Relaxed structures: P6/mmm NdGa2(0001) on R-3m RbLaS2(0001)

2 cells of NdGa2(0001) on 2 of RbLaS2(0001), with [11-20] along [11-20]; the film is strained by +1.5% and +1.5% in the plane and −1.7% along its normal. The learned potential PET-MAD placed the film on the substrate, for up to three pairs of terminations. DFT then relaxed up to 6 Å on each side of the interface, with the rest of the substrate held and the rest of the film rigid, and the same atoms of each slab alone.

The interface (12 Ga, 6 La, 6 Nd, 6 Rb and 12 S atoms), relaxed in r2SCAN+rVV10:
42
Lattice="-2.1476 3.7198 0 -6.4429 -3.7198 0 0 0 50.4" pbc="T T F"
Rb -4.333 -0.021 7.302
S -2.186 -1.259 9.254
S -6.423 -1.226 9.316
La -4.32 -2.49 10.845
La -2.136 1.248 10.76
S -4.273 0.016 12.335
S -0.028 -0.014 12.328
Rb -6.443 -1.24 14.569
Rb -2.148 -1.24 14.569
S -4.295 -2.48 16.845
S -2.148 1.24 16.845
La -4.295 0 18.372
La 0 0 18.372
S -6.443 -1.24 19.899
S -2.148 -1.24 19.899
Rb -4.295 -2.48 22.175
Rb -2.148 1.24 22.175
S -6.415 -3.701 24.444
S -4.32 -0.012 24.42
La -2.132 -1.229 25.923
La -6.458 -1.246 26.023
S -2.177 1.225 27.433
S -4.257 -2.455 27.495
Rb -4.256 0.027 29.504
Ga -4.268 -2.459 32.61
Ga -6.397 -1.208 32.616
Ga -2.103 -1.209 32.615
Ga -2.121 1.261 32.604
Nd -6.408 -3.694 34.417
Nd -4.259 0.027 34.428
Ga -4.26 -2.452 36.577
Ga -6.408 -1.215 36.577
Ga -2.113 -1.215 36.577
Ga -2.113 1.268 36.577
Nd -6.4 -3.694 38.751
Nd -4.252 0.026 38.751
Ga -4.257 -2.457 41.057
Ga -6.405 -1.218 41.071
Ga -2.11 1.263 41.057
Ga -4.257 2.502 41.071
Nd -6.407 -3.693 42.977
Nd -4.259 0.027 42.977

The strained slab of P6/mmm NdGa2(0001) alone (12 Ga and 6 Nd atoms), relaxed in r2SCAN+rVV10:
18
Lattice="-2.1476 3.7198 0 -6.4429 -3.7198 0 0 0 24" pbc="T T F"
Ga -4.27 -2.455 6.893
Ga -6.399 -1.204 6.893
Ga -2.103 -1.204 6.893
Ga -2.122 1.265 6.893
Nd -6.408 -3.689 8.677
Nd -4.26 0.03 8.677
Ga -4.262 -2.447 10.832
Ga -6.409 -1.211 10.832
Ga -2.114 -1.211 10.832
Ga -2.114 1.273 10.832
Nd -6.401 -3.69 13.006
Nd -4.253 0.03 13.006
Ga -4.259 -2.453 15.312
Ga -6.406 -1.214 15.326
Ga -2.11 -1.214 15.326
Ga -2.111 1.267 15.312
Nd -6.408 -3.688 17.233
Nd -4.26 0.031 17.233

The interface (12 Ga, 6 La, 6 Nd, 6 Rb and 12 S atoms), relaxed in r2SCAN+rVV10:
42
Lattice="-2.1476 3.7198 0 -6.4429 -3.7198 0 0 0 48" pbc="T T F"
Rb -4.333 -0.021 6.991
S -2.186 -1.259 8.943
S -6.423 -1.226 9.005
La -2.136 1.248 10.45
La -4.32 -2.49 10.534
S -4.273 0.016 12.024
S -0.028 -0.014 12.017
Rb -6.443 -1.24 14.258
Rb -2.148 -1.24 14.258
S -4.295 -2.48 16.535
S -2.148 1.24 16.535
La -4.295 0 18.062
La 0 0 18.062
S -6.443 -1.24 19.588
S -2.148 -1.24 19.588
Rb -4.295 -2.48 21.865
Rb -2.148 1.24 21.865
S -4.283 0.015 24.223
S -0.014 0 24.189
La -6.464 -1.242 25.738
La -2.125 -1.218 25.705
S -4.362 -2.507 27.265
S -2.099 1.278 27.32
Rb -4.291 0.016 28.898
Nd -1.856 1.42 30.295
Nd -4.627 -2.656 30.469
Ga -2.239 -1.278 32.007
Ga -6.477 -1.244 32.468
Ga -4.317 0.003 32.508
Ga -0.099 -0.042 32.474
Nd -4.344 -2.491 34.545
Nd -2.225 1.212 34.523
Ga -6.506 -1.258 36.584
Ga -2.211 -1.258 36.584
Ga -4.359 -0.021 36.584
Ga -0.063 -0.022 36.584
Nd -4.352 -2.501 38.787
Nd -2.205 1.219 38.787
Ga -6.504 -1.269 40.659
Ga -2.209 -1.269 40.659
Ga -4.356 -0.029 40.659
Ga -0.061 -0.029 40.659

The strained slab of P6/mmm NdGa2(0001) alone (12 Ga and 6 Nd atoms), relaxed in r2SCAN+rVV10:
18
Lattice="-2.1476 3.7198 0 -6.4429 -3.7198 0 0 0 24" pbc="T T F"
Nd -4.365 -2.487 7.045
Nd -2.212 1.236 7.045
Ga -6.513 -1.247 8.912
Ga -2.219 -1.248 8.909
Ga -4.359 -0.004 8.931
Ga -0.064 -0.004 8.933
Nd -4.358 -2.483 11.096
Nd -2.211 1.237 11.097
Ga -6.508 -1.242 13.143
Ga -2.213 -1.242 13.143
Ga -4.36 -0.006 13.143
Ga -0.065 -0.006 13.143
Nd -4.354 -2.485 15.346
Nd -2.207 1.235 15.346
Ga -6.506 -1.253 17.218
Ga -2.211 -1.253 17.218
Ga -4.358 -0.013 17.218
Ga -0.063 -0.013 17.218
